Relaxed surfaces of NTa2Au2 (P-3m1)

Miller indices refer to the conventional cell with roughly a = 3.0 Å, c = 9.4 Å. A slab's termination, or an adsorbate's site, needn't be the most stable one. Unless it was free, the lattice is the bulk crystal's, which may come from another functional.

A (0001) slab (2 Au, 1 N and 2 Ta atoms), relaxed in RPBE:
5
Lattice="3.1878 0 0 -1.5939 2.7607 0 0 0 21.5655" pbc="T T F"
Au 0 1.84 7.477
Ta 1.594 0.92 9.628
N 0 0 10.783
Ta 0 1.84 11.938
Au 1.594 0.92 14.089

A (0001) slab with H added as an adsorbate (8 Au, 1 H, 4 N and 8 Ta atoms), relaxed in RPBE with the first 12 atoms held:
21
Lattice="6.3756 0 0 -3.1878 5.5215 0 0 0 21.5655" pbc="T T F"
Au 0 1.84 6.227
Au 3.188 1.84 6.227
Au -1.594 4.601 6.227
Au 1.594 4.601 6.227
Ta 1.594 0.92 8.378
Ta 4.782 0.92 8.378
Ta 0 3.681 8.378
Ta 3.188 3.681 8.378
N 0 0 9.533
N 3.188 0 9.533
N -1.594 2.761 9.533
N 1.594 2.761 9.533
Ta -0.009 1.835 10.701
Ta 3.196 1.836 10.7
Ta -1.594 4.601 10.686
Ta 1.594 4.611 10.7
Au 1.594 0.927 12.825
Au 0.006 3.677 12.825
Au 3.183 3.678 12.824
Au 4.777 0.918 12.943
H 4.774 0.916 14.585

A (0001) slab with H added as an adsorbate (8 Au, 1 H, 4 N and 8 Ta atoms), relaxed in RPBE with the first 12 atoms held:
21
Lattice="6.3756 0 0 -3.1878 5.5215 0 0 0 21.5655" pbc="T T F"
Au 0 1.84 6.227
Au 3.188 1.84 6.227
Au -1.594 4.601 6.227
Au 1.594 4.601 6.227
Ta 1.594 0.92 8.378
Ta 4.782 0.92 8.378
Ta 0 3.681 8.378
Ta 3.188 3.681 8.378
N 0 0 9.533
N 3.188 0 9.533
N -1.594 2.761 9.533
N 1.594 2.761 9.533
Ta 3.186 1.841 10.684
Ta -1.605 4.595 10.666
Ta 1.593 4.599 10.684
Ta 0.032 1.859 10.771
Au 4.835 0.951 12.836
Au 3.121 3.642 12.818
Au 1.642 0.808 12.895
Au -0.073 3.779 12.895
H -0.68 5.129 14.055

A (0001) slab with OH added as an adsorbate (8 Au, 1 H, 4 N, 1 O and 8 Ta atoms), relaxed in RPBE with the first 12 atoms held:
22
Lattice="6.3756 0 0 -3.1878 5.5215 0 0 0 21.5655" pbc="T T F"
Au 0 1.84 6.227
Au 3.188 1.84 6.227
Au -1.594 4.601 6.227
Au 1.594 4.601 6.227
Ta 1.594 0.92 8.378
Ta 4.782 0.92 8.378
Ta 0 3.681 8.378
Ta 3.188 3.681 8.378
N 0 0 9.533
N 3.188 0 9.533
N -1.594 2.761 9.533
N 1.594 2.761 9.533
Ta 0 1.841 10.673
Ta 3.188 1.841 10.673
Ta -1.594 4.601 10.673
Ta 1.593 4.602 10.784
Au 1.595 0.919 12.792
Au 4.782 0.88 12.854
Au 0.038 3.702 12.854
Au 3.147 3.704 12.855
O -1.589 2.755 14.352
H -1.579 2.743 15.325

A (0001) slab with OH added as an adsorbate (8 Au, 1 H, 4 N, 1 O and 8 Ta atoms), relaxed in RPBE with the first 12 atoms held:
22
Lattice="6.3756 0 0 -3.1878 5.5215 0 0 0 21.5655" pbc="T T F"
Au 0 1.84 6.227
Au 3.188 1.84 6.227
Au -1.594 4.601 6.227
Au 1.594 4.601 6.227
Ta 1.594 0.92 8.378
Ta 4.782 0.92 8.378
Ta 0 3.681 8.378
Ta 3.188 3.681 8.378
N 0 0 9.533
N 3.188 0 9.533
N -1.594 2.761 9.533
N 1.594 2.761 9.533
Ta 0 1.849 10.662
Ta -1.596 4.6 10.685
Ta 1.596 4.6 10.685
Ta 3.188 1.793 10.761
Au 3.188 3.607 12.825
Au 0 3.77 12.804
Au 1.551 0.932 12.858
Au 4.824 0.932 12.858
O 0 0.948 14.588
H 0 0.124 15.105

A (0001) slab with OH added as an adsorbate (8 Au, 1 H, 4 N, 1 O and 8 Ta atoms), relaxed in RPBE with the first 12 atoms held:
22
Lattice="6.3756 0 0 -3.1878 5.5215 0 0 0 21.5655" pbc="T T F"
Au 0 1.84 6.227
Au 3.188 1.84 6.227
Au -1.594 4.601 6.227
Au 1.594 4.601 6.227
Ta 1.594 0.92 8.378
Ta 4.782 0.92 8.378
Ta 0 3.681 8.378
Ta 3.188 3.681 8.378
N 0 0 9.533
N 3.188 0 9.533
N -1.594 2.761 9.533
N 1.594 2.761 9.533
Ta 0.001 1.84 10.648
Ta 3.188 1.822 10.712
Ta -1.58 4.609 10.708
Ta 1.576 4.612 10.715
Au 1.612 0.912 12.832
Au 4.783 0.92 12.833
Au 0.003 3.69 12.832
Au 3.181 3.68 12.826
O -0.06 1.844 14.432
H -0.142 1.849 15.402

A (0001) slab with OH added as an adsorbate (8 Au, 1 H, 4 N, 1 O and 8 Ta atoms), relaxed in RPBE with the first 12 atoms held:
22
Lattice="6.3756 0 0 -3.1878 5.5215 0 0 0 21.5655" pbc="T T F"
Au 0 1.84 6.227
Au 3.188 1.84 6.227
Au -1.594 4.601 6.227
Au 1.594 4.601 6.227
Ta 1.594 0.92 8.378
Ta 4.782 0.92 8.378
Ta 0 3.681 8.378
Ta 3.188 3.681 8.378
N 0 0 9.533
N 3.188 0 9.533
N -1.594 2.761 9.533
N 1.594 2.761 9.533
Ta 0.012 1.833 10.71
Ta 3.177 1.833 10.707
Ta -1.594 4.605 10.689
Ta 1.595 4.598 10.678
Au 4.781 0.934 12.826
Au 0.001 3.672 12.816
Au 3.184 3.67 12.815
Au 1.594 0.931 12.884
O 1.597 0.589 14.951
H 1.635 1.443 15.415
